Relaxed surfaces of BaTiO3 (P63/mmc)

Miller indices refer to the conventional cell with roughly a = 5.7 Å, c = 14.0 Å. A slab's termination, or an adsorbate's site, needn't be the most stable one. Unless it was free, the lattice is the bulk crystal's, which may come from another functional.

A (11-26) slab with F added as an adsorbate (30 Ba, 1 F, 90 O and 30 Ti atoms, net moment 1 μB), relaxed in r2SCAN with the first 96 atoms held:
151
Lattice="9.9191 0 0 0 22.1334 0 0 0 24.8263" pbc="T T F"
O 0.334 21.704 5.835
O 4.398 9.985 5.915
Ba 9.866 2.288 6.655
O 3.84 6.835 6.73
Ba 6.777 10.022 6.771
Ba 7.937 21.026 6.797
O 4.932 2.182 6.947
O 8.202 12.638 7.054
O 7.498 1.386 7.204
O 0.831 19.126 7.221
Ti 3.505 10.57 7.277
O 9.37 15.787 7.259
Ti 1.242 21.377 7.3
O 2.165 0.879 7.504
O 5.839 4.695 7.523
O 0.851 4.602 7.645
O 9.152 8.628 7.587
O 2.472 12.101 7.57
O 5.728 19.643 7.62
Ti 6.383 2.819 7.671
Ti 5.167 6.387 7.71
O 4.045 15.881 7.728
Ti 9.781 17.648 7.722
Ti 8.293 14.232 7.793
O 6.507 7.628 8.202
Ba 1.891 14.613 8.233
Ba 3.195 3.601 8.288
Ba 1.659 7.234 8.312
O 4.863 11.061 8.411
O 8.294 18.36 8.366
Ba 4.801 22.104 8.425
O 8.307 3.623 8.481
Ba 0.06 10.967 8.475
O 6.708 14.728 8.496
O 9.893 21.943 8.465
Ba 3.321 18.529 8.587
O 2.616 9.759 8.747
Ti 8.331 8.003 9.048
Ti 6.495 19.088 9.15
O 2.38 21.035 9.055
Ti 9.783 4.458 9.157
Ti 4.983 15.577 9.153
O 0.811 17.21 9.227
O 0.822 2.431 9.303
O 4.224 6.201 9.336
O 9.068 6.25 9.292
O 5.813 2.483 9.441
O 4.057 13.528 9.434
O 9.179 13.691 9.36
O 5.76 17.285 9.377
Ti 1.653 0.824 9.499
O 7.528 9.813 9.455
Ti 3.306 11.891 9.499
O 7.351 20.88 9.455
Ba 8.266 1.322 10.112
Ba 6.613 12.389 10.112
O 1.639 5.108 10.231
O 3.321 16.175 10.231
O 3.321 1.467 10.29
Ba 4.96 8.821 10.261
O 9.742 8.821 10.261
O 1.639 12.534 10.29
Ba 0 19.887 10.261
O 5.137 19.887 10.261
Ba 6.613 5.253 10.409
Ba 8.266 16.319 10.409
Ti 3.306 5.751 11.022
Ti 1.653 16.817 11.022
O 4.14 3.987 11.141
O 9.1 4.006 11.126
O 7.528 7.829 11.066
O 0.819 15.054 11.141
O 5.779 15.073 11.126
O 7.351 18.895 11.066
O 0.819 0.346 11.201
O 5.779 0.365 11.185
Ti 4.96 2.176 11.163
O 4.14 11.413 11.201
O 9.1 11.432 11.185
Ti 0 13.243 11.163
O 2.569 7.59 11.26
Ti 8.266 9.668 11.304
O 2.391 18.657 11.26
Ti 6.613 20.735 11.304
Ba 1.653 10.166 11.917
Ba 3.306 21.233 11.917
O 6.598 2.885 12.036
O 8.28 13.952 12.036
Ba 0 6.598 12.066
O 4.782 6.598 12.066
O 6.598 10.311 12.095
O 0.177 17.665 12.066
Ba 4.96 17.665 12.066
O 8.28 21.378 12.095
Ba 1.653 3.03 12.214
Ba 3.306 14.097 12.214
Ti 8.325 3.575 12.725
Ti 6.501 14.383 12.729
O 5.789 12.797 12.802
O 4.12 1.814 12.922
O 9.121 1.853 12.937
O 2.55 5.565 12.885
O 4.176 9.176 12.944
O 2.365 16.563 12.854
O 0.753 12.82 12.955
O 0.834 20.266 13.04
O 5.72 20.296 13.01
O 9.104 9.303 13.106
Ti 0.028 22.064 13.124
O 7.544 5.293 13.192
Ti 3.416 7.407 13.177
Ti 4.953 10.858 13.173
Ti 1.568 18.495 13.259
O 3.23 11.759 13.828
O 5.114 15.418 13.762
Ba 9.81 15.538 13.836
O 1.623 0.754 13.899
O 9.773 4.408 13.904
O 1.655 8.149 13.908
O 7.365 16.97 13.88
Ba 6.696 0.838 13.988
Ba 5.027 4.438 14.017
Ba 6.617 7.904 13.952
Ba 8.059 11.817 14.096
O 3.41 18.879 14.072
Ba 8.28 19.308 14.188
Ti 3.347 1.397 14.541
Ti 1.667 12.323 14.52
Ti 0.223 8.979 14.611
O 5.89 10.573 14.61
O 7.412 14.338 14.597
Ti 4.758 20.087 14.614
O 4.081 6.849 14.728
O 0.79 17.88 14.735
O 9.039 21.924 14.669
O 4.145 21.824 14.806
O 7.6 3.184 14.884
Ti 6.421 15.878 14.993
O 2.507 3.03 15.065
O 0.583 10.842 15.091
Ti 8.307 4.816 15.179
O 1.776 13.942 15.227
O 9.28 7.678 15.374
Ba 1.668 5.682 15.47
Ba 3.121 16.389 15.525
Ba 0.052 2.074 15.699
O 4.546 2.263 15.663
F 6.79 5.857 15.715
O 6.022 19.646 15.656
O 5.464 16.352 16.367
O 9.435 4.57 16.498

A (11-26) slab with F added as an adsorbate (30 Ba, 1 F, 90 O and 30 Ti atoms, net moment 1 μB), relaxed in r2SCAN with the first 96 atoms held:
151
Lattice="9.9191 0 0 0 22.1334 0 0 0 24.8263" pbc="T T F"
O 0.334 21.704 5.835
O 4.398 9.985 5.915
Ba 9.866 2.288 6.655
O 3.84 6.835 6.73
Ba 6.777 10.022 6.771
Ba 7.937 21.026 6.797
O 4.932 2.182 6.947
O 8.202 12.638 7.054
O 7.498 1.386 7.204
O 0.831 19.126 7.221
Ti 3.505 10.57 7.277
O 9.37 15.787 7.259
Ti 1.242 21.377 7.3
O 2.165 0.879 7.504
O 5.839 4.695 7.523
O 0.851 4.602 7.645
O 9.152 8.628 7.587
O 2.472 12.101 7.57
O 5.728 19.643 7.62
Ti 6.383 2.819 7.671
Ti 5.167 6.387 7.71
O 4.045 15.881 7.728
Ti 9.781 17.648 7.722
Ti 8.293 14.232 7.793
O 6.507 7.628 8.202
Ba 1.891 14.613 8.233
Ba 3.195 3.601 8.288
Ba 1.659 7.234 8.312
O 4.863 11.061 8.411
O 8.294 18.36 8.366
Ba 4.801 22.104 8.425
O 8.307 3.623 8.481
Ba 0.06 10.967 8.475
O 6.708 14.728 8.496
O 9.893 21.943 8.465
Ba 3.321 18.529 8.587
O 2.616 9.759 8.747
Ti 8.331 8.003 9.048
Ti 6.495 19.088 9.15
O 2.38 21.035 9.055
Ti 9.783 4.458 9.157
Ti 4.983 15.577 9.153
O 0.811 17.21 9.227
O 0.822 2.431 9.303
O 4.224 6.201 9.336
O 9.068 6.25 9.292
O 5.813 2.483 9.441
O 4.057 13.528 9.434
O 9.179 13.691 9.36
O 5.76 17.285 9.377
Ti 1.653 0.824 9.499
O 7.528 9.813 9.455
Ti 3.306 11.891 9.499
O 7.351 20.88 9.455
Ba 8.266 1.322 10.112
Ba 6.613 12.389 10.112
O 1.639 5.108 10.231
O 3.321 16.175 10.231
O 3.321 1.467 10.29
Ba 4.96 8.821 10.261
O 9.742 8.821 10.261
O 1.639 12.534 10.29
Ba 0 19.887 10.261
O 5.137 19.887 10.261
Ba 6.613 5.253 10.409
Ba 8.266 16.319 10.409
Ti 3.306 5.751 11.022
Ti 1.653 16.817 11.022
O 4.14 3.987 11.141
O 9.1 4.006 11.126
O 7.528 7.829 11.066
O 0.819 15.054 11.141
O 5.779 15.073 11.126
O 7.351 18.895 11.066
O 0.819 0.346 11.201
O 5.779 0.365 11.185
Ti 4.96 2.176 11.163
O 4.14 11.413 11.201
O 9.1 11.432 11.185
Ti 0 13.243 11.163
O 2.569 7.59 11.26
Ti 8.266 9.668 11.304
O 2.391 18.657 11.26
Ti 6.613 20.735 11.304
Ba 1.653 10.166 11.917
Ba 3.306 21.233 11.917
O 6.598 2.885 12.036
O 8.28 13.952 12.036
Ba 0 6.598 12.066
O 4.782 6.598 12.066
O 6.598 10.311 12.095
O 0.177 17.665 12.066
Ba 4.96 17.665 12.066
O 8.28 21.378 12.095
Ba 1.653 3.03 12.214
Ba 3.306 14.097 12.214
Ti 8.294 3.515 12.722
Ti 6.514 14.371 12.728
O 5.8 12.786 12.791
O 4.107 1.864 12.878
O 2.576 5.583 12.915
O 4.148 9.187 12.933
O 0.762 12.837 12.94
O 2.362 16.55 12.86
O 9.05 1.917 13.017
O 5.697 20.297 13.003
O 9.157 9.222 13.051
Ti 4.913 10.911 13.144
O 0.86 20.233 13.063
Ti 3.408 7.424 13.186
Ti 0.137 22.001 13.163
O 7.476 5.409 13.253
Ti 1.588 18.452 13.28
O 1.592 0.761 13.828
O 9.912 4.449 13.806
O 3.255 11.818 13.789
O 5.114 15.401 13.767
Ba 9.801 15.514 13.842
Ba 5.026 4.395 13.878
O 7.364 16.958 13.896
Ba 6.707 0.724 13.998
O 1.627 8.127 14.017
Ba 6.568 8.094 13.952
O 3.42 18.817 14.096
Ba 8.275 19.308 14.183
Ba 8.031 11.755 14.264
Ti 1.665 12.296 14.487
Ti 3.542 1.531 14.649
Ti 0.066 8.873 14.621
O 5.792 10.619 14.609
O 7.41 14.319 14.608
Ti 4.725 20.099 14.617
O 7.525 3.748 14.669
O 4.204 6.87 14.715
O 0.792 17.847 14.747
O 9.077 21.922 14.687
O 4.008 21.776 14.761
O 9.231 7.057 14.91
O 0.701 10.712 14.904
Ti 8.778 5.196 15.016
Ti 6.417 15.861 14.999
O 2.456 2.995 15.109
O 1.714 13.882 15.275
O 5.007 2.122 15.375
Ba 1.991 5.551 15.515
Ba 3.117 16.357 15.536
Ba 0.119 2.069 15.637
F 8.407 9.429 15.657
O 6.033 19.768 15.66
O 5.46 16.343 16.372
O 9.572 4.62 16.459

A (11-26) slab with F added as an adsorbate (30 Ba, 1 F, 90 O and 30 Ti atoms, net moment 1 μB), relaxed in r2SCAN with the first 96 atoms held:
151
Lattice="9.9191 0 0 0 22.1334 0 0 0 24.8263" pbc="T T F"
O 0.334 21.704 5.835
O 4.398 9.985 5.915
Ba 9.866 2.288 6.655
O 3.84 6.835 6.73
Ba 6.777 10.022 6.771
Ba 7.937 21.026 6.797
O 4.932 2.182 6.947
O 8.202 12.638 7.054
O 7.498 1.386 7.204
O 0.831 19.126 7.221
Ti 3.505 10.57 7.277
O 9.37 15.787 7.259
Ti 1.242 21.377 7.3
O 2.165 0.879 7.504
O 5.839 4.695 7.523
O 0.851 4.602 7.645
O 9.152 8.628 7.587
O 2.472 12.101 7.57
O 5.728 19.643 7.62
Ti 6.383 2.819 7.671
Ti 5.167 6.387 7.71
O 4.045 15.881 7.728
Ti 9.781 17.648 7.722
Ti 8.293 14.232 7.793
O 6.507 7.628 8.202
Ba 1.891 14.613 8.233
Ba 3.195 3.601 8.288
Ba 1.659 7.234 8.312
O 4.863 11.061 8.411
O 8.294 18.36 8.366
Ba 4.801 22.104 8.425
O 8.307 3.623 8.481
Ba 0.06 10.967 8.475
O 6.708 14.728 8.496
O 9.893 21.943 8.465
Ba 3.321 18.529 8.587
O 2.616 9.759 8.747
Ti 8.331 8.003 9.048
Ti 6.495 19.088 9.15
O 2.38 21.035 9.055
Ti 9.783 4.458 9.157
Ti 4.983 15.577 9.153
O 0.811 17.21 9.227
O 0.822 2.431 9.303
O 4.224 6.201 9.336
O 9.068 6.25 9.292
O 5.813 2.483 9.441
O 4.057 13.528 9.434
O 9.179 13.691 9.36
O 5.76 17.285 9.377
Ti 1.653 0.824 9.499
O 7.528 9.813 9.455
Ti 3.306 11.891 9.499
O 7.351 20.88 9.455
Ba 8.266 1.322 10.112
Ba 6.613 12.389 10.112
O 1.639 5.108 10.231
O 3.321 16.175 10.231
O 3.321 1.467 10.29
Ba 4.96 8.821 10.261
O 9.742 8.821 10.261
O 1.639 12.534 10.29
Ba 0 19.887 10.261
O 5.137 19.887 10.261
Ba 6.613 5.253 10.409
Ba 8.266 16.319 10.409
Ti 3.306 5.751 11.022
Ti 1.653 16.817 11.022
O 4.14 3.987 11.141
O 9.1 4.006 11.126
O 7.528 7.829 11.066
O 0.819 15.054 11.141
O 5.779 15.073 11.126
O 7.351 18.895 11.066
O 0.819 0.346 11.201
O 5.779 0.365 11.185
Ti 4.96 2.176 11.163
O 4.14 11.413 11.201
O 9.1 11.432 11.185
Ti 0 13.243 11.163
O 2.569 7.59 11.26
Ti 8.266 9.668 11.304
O 2.391 18.657 11.26
Ti 6.613 20.735 11.304
Ba 1.653 10.166 11.917
Ba 3.306 21.233 11.917
O 6.598 2.885 12.036
O 8.28 13.952 12.036
Ba 0 6.598 12.066
O 4.782 6.598 12.066
O 6.598 10.311 12.095
O 0.177 17.665 12.066
Ba 4.96 17.665 12.066
O 8.28 21.378 12.095
Ba 1.653 3.03 12.214
Ba 3.306 14.097 12.214
Ti 8.28 3.528 12.715
Ti 6.501 14.376 12.732
O 5.787 12.789 12.794
O 4.103 1.868 12.88
O 2.584 5.587 12.909
O 4.154 9.187 12.934
O 0.761 12.819 12.944
O 2.361 16.547 12.86
O 9.053 1.937 13.034
O 5.695 20.296 13.002
O 9.078 9.283 13.136
O 0.862 20.238 13.071
O 7.435 5.382 13.205
Ti 3.43 7.401 13.164
Ti 4.93 10.893 13.174
Ti 0.137 22.012 13.173
Ti 1.587 18.458 13.28
O 1.592 0.775 13.833
O 9.892 4.507 13.808
Ba 6.593 8.022 13.76
O 3.243 11.776 13.825
O 5.116 15.41 13.762
Ba 9.802 15.525 13.843
Ba 4.978 4.383 13.912
O 1.617 8.112 13.853
O 7.364 16.98 13.915
Ba 6.7 0.728 14.005
Ba 8.093 11.78 14.058
O 3.42 18.814 14.097
Ba 8.275 19.325 14.203
Ti 1.649 12.27 14.509
O 5.879 10.58 14.596
O 7.41 14.33 14.587
Ti 4.721 20.104 14.616
Ti 3.525 1.538 14.653
O 7.507 3.778 14.676
O 4.175 6.871 14.72
Ti 0.246 8.787 14.716
O 0.792 17.849 14.746
O 9.079 21.939 14.693
O 9.028 7.154 14.82
O 3.997 21.775 14.75
O 0.597 10.717 14.937
Ti 8.734 5.25 14.988
Ti 6.42 15.871 14.999
O 2.464 3.021 15.11
O 1.708 13.862 15.269
O 5.002 2.11 15.38
Ba 3.117 16.368 15.536
Ba 0.119 2.141 15.618
Ba 1.956 5.724 15.649
O 6.032 19.789 15.663
O 9.533 4.721 16.444
F 0.843 8.301 16.428
O 5.455 16.349 16.369

A (11-26) slab (30 Ba, 90 O and 30 Ti atoms), relaxed in r2SCAN with the first 96 atoms held:
150
Lattice="9.9191 0 0 0 22.1334 0 0 0 24.8263" pbc="T T F"
O 0.334 21.704 5.835
O 4.398 9.985 5.915
Ba 9.866 2.288 6.655
O 3.84 6.835 6.73
Ba 6.777 10.022 6.771
Ba 7.937 21.026 6.797
O 4.932 2.182 6.947
O 8.202 12.638 7.054
O 7.498 1.386 7.204
O 0.831 19.126 7.221
Ti 3.505 10.57 7.277
O 9.37 15.787 7.259
Ti 1.242 21.377 7.3
O 2.165 0.879 7.504
O 5.839 4.695 7.523
O 0.851 4.602 7.645
O 9.152 8.628 7.587
O 2.472 12.101 7.57
O 5.728 19.643 7.62
Ti 6.383 2.819 7.671
Ti 5.167 6.387 7.71
O 4.045 15.881 7.728
Ti 9.781 17.648 7.722
Ti 8.293 14.232 7.793
O 6.507 7.628 8.202
Ba 1.891 14.613 8.233
Ba 3.195 3.601 8.288
Ba 1.659 7.234 8.312
O 4.863 11.061 8.411
O 8.294 18.36 8.366
Ba 4.801 22.104 8.425
O 8.307 3.623 8.481
Ba 0.06 10.967 8.475
O 6.708 14.728 8.496
O 9.893 21.943 8.465
Ba 3.321 18.529 8.587
O 2.616 9.759 8.747
Ti 8.331 8.003 9.048
Ti 6.495 19.088 9.15
O 2.38 21.035 9.055
Ti 9.783 4.458 9.157
Ti 4.983 15.577 9.153
O 0.811 17.21 9.227
O 0.822 2.431 9.303
O 4.224 6.201 9.336
O 9.068 6.25 9.292
O 5.813 2.483 9.441
O 4.057 13.528 9.434
O 9.179 13.691 9.36
O 5.76 17.285 9.377
Ti 1.653 0.824 9.499
O 7.528 9.813 9.455
Ti 3.306 11.891 9.499
O 7.351 20.88 9.455
Ba 8.266 1.322 10.112
Ba 6.613 12.389 10.112
O 1.639 5.108 10.231
O 3.321 16.175 10.231
O 3.321 1.467 10.29
Ba 4.96 8.821 10.261
O 9.742 8.821 10.261
O 1.639 12.534 10.29
Ba 0 19.887 10.261
O 5.137 19.887 10.261
Ba 6.613 5.253 10.409
Ba 8.266 16.319 10.409
Ti 3.306 5.751 11.022
Ti 1.653 16.817 11.022
O 4.14 3.987 11.141
O 9.1 4.006 11.126
O 7.528 7.829 11.066
O 0.819 15.054 11.141
O 5.779 15.073 11.126
O 7.351 18.895 11.066
O 0.819 0.346 11.201
O 5.779 0.365 11.185
Ti 4.96 2.176 11.163
O 4.14 11.413 11.201
O 9.1 11.432 11.185
Ti 0 13.243 11.163
O 2.569 7.59 11.26
Ti 8.266 9.668 11.304
O 2.391 18.657 11.26
Ti 6.613 20.735 11.304
Ba 1.653 10.166 11.917
Ba 3.306 21.233 11.917
O 6.598 2.885 12.036
O 8.28 13.952 12.036
Ba 0 6.598 12.066
O 4.782 6.598 12.066
O 6.598 10.311 12.095
O 0.177 17.665 12.066
Ba 4.96 17.665 12.066
O 8.28 21.378 12.095
Ba 1.653 3.03 12.214
Ba 3.306 14.097 12.214
Ti 8.282 3.553 12.735
Ti 6.496 14.381 12.73
O 5.779 12.793 12.803
O 4.109 1.879 12.884
O 2.592 5.58 12.914
O 4.151 9.175 12.942
O 2.362 16.537 12.854
O 9.091 1.932 12.981
O 0.737 12.778 12.967
O 5.699 20.288 13.002
O 9.115 9.27 13.093
O 0.858 20.236 13.057
O 7.551 5.437 13.216
Ti 3.424 7.373 13.196
Ti 4.917 10.869 13.181
Ti 0.132 22.041 13.158
Ti 1.579 18.48 13.271
Ba 6.601 7.945 13.733
O 1.601 0.752 13.823
O 0.025 4.529 13.838
O 3.206 11.736 13.842
O 5.116 15.41 13.763
Ba 9.803 15.539 13.841
Ba 5.128 4.37 13.911
O 7.371 16.966 13.897
Ba 6.727 0.778 14.021
O 1.627 8.107 13.969
Ba 8.048 11.811 14.09
O 3.419 18.82 14.09
Ba 8.27 19.336 14.179
Ti 1.619 12.247 14.535
Ti 0.138 8.827 14.605
O 5.872 10.577 14.601
O 7.408 14.326 14.598
Ti 4.729 20.105 14.613
Ti 3.526 1.531 14.651
O 4.212 6.842 14.718
O 0.795 17.854 14.741
O 9.075 21.927 14.684
O 7.739 3.479 14.818
O 4.016 21.78 14.763
Ti 8.665 5.075 15.005
Ti 6.423 15.873 14.998
O 2.422 2.967 15.128
O 9.074 7.367 15.098
O 0.535 10.691 15.073
O 1.71 13.836 15.276
O 4.98 2.145 15.386
Ba 1.974 5.453 15.541
Ba 3.12 16.401 15.52
Ba 0.046 2.079 15.662
O 6.027 19.759 15.663
O 5.46 16.361 16.365
O 9.585 4.776 16.471

A (11-26) slab (30 Ba, 90 O and 30 Ti atoms), relaxed in HSE06+D4 with the first 96 atoms held:
150
Lattice="9.9191 0 0 0 22.1334 0 0 0 24.8263" pbc="T T F"
O 0.334 21.704 5.835
O 4.398 9.985 5.915
Ba 9.866 2.288 6.655
O 3.84 6.835 6.73
Ba 6.777 10.022 6.771
Ba 7.937 21.026 6.797
O 4.932 2.182 6.947
O 8.202 12.638 7.054
O 7.498 1.386 7.204
O 0.831 19.126 7.221
Ti 3.505 10.57 7.277
O 9.37 15.787 7.259
Ti 1.242 21.377 7.3
O 2.165 0.879 7.504
O 5.839 4.695 7.523
O 0.851 4.602 7.645
O 9.152 8.628 7.587
O 2.472 12.101 7.57
O 5.728 19.643 7.62
Ti 6.383 2.819 7.671
Ti 5.167 6.387 7.71
O 4.045 15.881 7.728
Ti 9.781 17.648 7.722
Ti 8.293 14.232 7.793
O 6.507 7.628 8.202
Ba 1.891 14.613 8.233
Ba 3.195 3.601 8.288
Ba 1.659 7.234 8.312
O 4.863 11.061 8.411
O 8.294 18.36 8.366
Ba 4.801 22.104 8.425
O 8.307 3.623 8.481
Ba 0.06 10.967 8.475
O 6.708 14.728 8.496
O 9.893 21.943 8.465
Ba 3.321 18.529 8.587
O 2.616 9.759 8.747
Ti 8.331 8.003 9.048
Ti 6.495 19.088 9.15
O 2.38 21.035 9.055
Ti 9.783 4.458 9.157
Ti 4.983 15.577 9.153
O 0.811 17.21 9.227
O 0.822 2.431 9.303
O 4.224 6.201 9.336
O 9.068 6.25 9.292
O 5.813 2.483 9.441
O 4.057 13.528 9.434
O 9.179 13.691 9.36
O 5.76 17.285 9.377
Ti 1.653 0.824 9.499
O 7.528 9.813 9.455
Ti 3.306 11.891 9.499
O 7.351 20.88 9.455
Ba 8.266 1.322 10.112
Ba 6.613 12.389 10.112
O 1.639 5.108 10.231
O 3.321 16.175 10.231
O 3.321 1.467 10.29
Ba 4.96 8.821 10.261
O 9.742 8.821 10.261
O 1.639 12.534 10.29
Ba 0 19.887 10.261
O 5.137 19.887 10.261
Ba 6.613 5.253 10.409
Ba 8.266 16.319 10.409
Ti 3.306 5.751 11.022
Ti 1.653 16.817 11.022
O 4.14 3.987 11.141
O 9.1 4.006 11.126
O 7.528 7.829 11.066
O 0.819 15.054 11.141
O 5.779 15.073 11.126
O 7.351 18.895 11.066
O 0.819 0.346 11.201
O 5.779 0.365 11.185
Ti 4.96 2.176 11.163
O 4.14 11.413 11.201
O 9.1 11.432 11.185
Ti 0 13.243 11.163
O 2.569 7.59 11.26
Ti 8.266 9.668 11.304
O 2.391 18.657 11.26
Ti 6.613 20.735 11.304
Ba 1.653 10.166 11.917
Ba 3.306 21.233 11.917
O 6.598 2.885 12.036
O 8.28 13.952 12.036
Ba 0 6.598 12.066
O 4.782 6.598 12.066
O 6.598 10.311 12.095
O 0.177 17.665 12.066
Ba 4.96 17.665 12.066
O 8.28 21.378 12.095
Ba 1.653 3.03 12.214
Ba 3.306 14.097 12.214
Ti 8.291 3.537 12.711
Ti 6.493 14.369 12.711
O 5.772 12.798 12.782
O 2.361 16.544 12.827
O 4.108 1.884 12.854
O 9.092 1.937 12.938
O 2.597 5.584 12.883
O 4.156 9.174 12.925
O 0.737 12.784 12.931
O 0.857 20.24 13.038
O 5.702 20.296 12.98
O 9.113 9.278 13.061
Ti 0.142 22.036 13.129
O 7.547 5.44 13.229
Ti 3.42 7.392 13.172
Ti 4.913 10.871 13.156
Ti 1.579 18.493 13.243
Ba 6.599 7.943 13.698
O 5.163 15.446 13.717
O 1.595 0.748 13.791
O 0.013 4.526 13.795
O 3.19 11.732 13.807
Ba 9.798 15.567 13.822
Ba 5.128 4.386 13.862
O 1.621 8.119 13.929
Ba 6.744 0.791 13.984
O 7.431 16.997 14.019
O 3.422 18.846 14.049
Ba 8.031 11.81 14.058
Ba 8.275 19.361 14.183
Ti 1.615 12.251 14.494
Ti 3.541 1.537 14.615
Ti 0.142 8.841 14.565
O 5.851 10.605 14.571
O 7.398 14.325 14.552
Ti 4.725 20.119 14.58
O 9.085 21.948 14.648
O 4.185 6.844 14.683
O 0.83 17.863 14.71
O 4.022 21.794 14.718
O 7.765 3.454 14.78
Ti 8.657 5.048 14.963
O 0.533 10.704 15.019
Ti 6.437 15.866 14.997
O 2.424 2.95 15.082
O 9.081 7.42 15.069
O 1.714 13.826 15.226
O 4.982 2.155 15.332
Ba 1.973 5.43 15.478
Ba 3.132 16.414 15.467
Ba 0.063 2.061 15.614
O 5.997 19.758 15.631
O 5.439 16.299 16.343
O 9.588 4.794 16.414

A (11-26) slab (24 Ba, 72 O and 24 Ti atoms), relaxed in RPBE with the first 48 atoms held:
120
Lattice="10.0802 0 0 0 22.4937 0 0 0 23.1387" pbc="T T F"
Ti 3.36 1.331 10.514
Ti 1.68 12.578 10.514
O 7.653 3.444 10.55
O 0.833 10.783 10.631
O 5.873 10.802 10.615
O 7.467 14.69 10.55
O 4.207 22.03 10.631
O 9.247 22.049 10.615
O 4.207 7.081 10.689
O 9.247 7.1 10.673
Ti 0 8.942 10.652
O 0.833 18.328 10.689
O 5.873 18.347 10.673
Ti 5.04 20.189 10.652
O 2.613 3.193 10.754
Ti 8.4 5.305 10.791
O 2.427 14.44 10.754
Ti 6.72 16.552 10.791
Ba 1.68 5.819 11.422
Ba 3.36 17.065 11.422
O 8.414 9.663 11.54
O 6.706 20.91 11.54
Ba 0 2.189 11.569
O 4.854 2.189 11.569
O 6.706 5.962 11.598
O 0.186 13.436 11.569
Ba 5.04 13.436 11.569
O 8.414 17.208 11.598
Ba 3.36 9.806 11.716
Ba 1.68 21.053 11.716
Ti 6.72 10.32 12.348
Ti 8.4 21.566 12.348
O 2.613 1.185 12.385
O 0.833 8.544 12.45
O 2.427 12.432 12.385
O 4.207 19.79 12.45
O 4.207 4.842 12.508
O 9.247 4.823 12.524
Ti 5.04 6.683 12.487
O 5.873 8.524 12.465
O 0.833 16.089 12.508
O 5.873 16.07 12.524
Ti 0 17.93 12.487
O 9.247 19.771 12.465
O 7.653 0.934 12.588
Ti 3.36 3.047 12.625
O 7.467 12.181 12.588
Ti 1.68 14.294 12.625
O 9.911 4.335 7.147
O 5.374 15.056 7.072
Ba 1.898 2.593 7.871
Ba 0.24 6.796 7.919
O 8.608 21.934 7.933
O 3.095 6.428 8.035
Ba 2.975 14.931 8.015
O 1.742 17.232 8.303
O 6.053 12.54 8.485
Ti 6.297 15.054 8.534
Ti 8.984 3.791 8.57
O 4.567 9.281 8.579
O 9.434 2.008 8.677
O 0.707 20.433 8.733
O 7.35 16.596 8.79
O 4.197 1.957 8.897
O 7.803 5.47 8.875
Ti 10.012 22.176 8.935
O 9.271 9.086 9.005
Ti 4.982 11.185 9.029
O 0.881 13.172 8.955
Ti 3.431 7.773 9.105
Ti 1.701 18.848 9.148
Ba 7.948 19.298 9.119
O 5.825 20.555 9.064
Ba 6.576 0.516 9.415
O 1.656 0.699 9.567
Ba 6.938 8.096 9.646
O 3.479 11.896 9.678
O 5.026 15.565 9.749
Ba 5.139 4.234 9.832
O 1.763 8.167 9.772
O 0.029 4.578 9.855
Ba 8.507 12.151 9.883
Ba 9.962 15.656 9.933
O 3.283 19.335 9.871
Ba 5.158 22.463 13.206
Ba 6.613 3.474 13.256
O 5.011 11.047 13.284
Ba 9.981 11.391 13.307
O 1.757 18.784 13.267
O 0.014 0.06 13.389
O 3.277 7.458 13.367
O 1.561 3.729 13.46
Ba 8.182 7.529 13.493
O 3.384 14.926 13.572
Ba 8.545 15.109 13.724
Ti 1.609 7.852 14.034
Ba 7.172 18.821 14.02
Ti 3.339 19.27 13.991
Ti 0.058 4.44 14.11
O 5.849 6.539 14.134
O 9.295 17.564 14.075
O 4.159 2.453 14.184
O 0.843 13.668 14.242
Ti 5.108 15.942 14.204
O 7.317 10.155 14.264
O 7.77 21.522 14.349
O 4.333 17.686 14.406
O 5.686 13.617 14.462
Ti 8.824 0.571 14.605
O 0.474 6.344 14.56
Ti 6.137 11.834 14.569
O 9.067 3.085 14.654
O 3.299 20.886 14.836
Ba 2.065 0.694 15.123
O 1.945 9.197 15.104
Ba 4.8 8.829 15.22
O 6.512 16.185 15.206
Ba 3.143 13.032 15.267
O 5.209 11.29 15.992
O 9.747 0.569 16.066
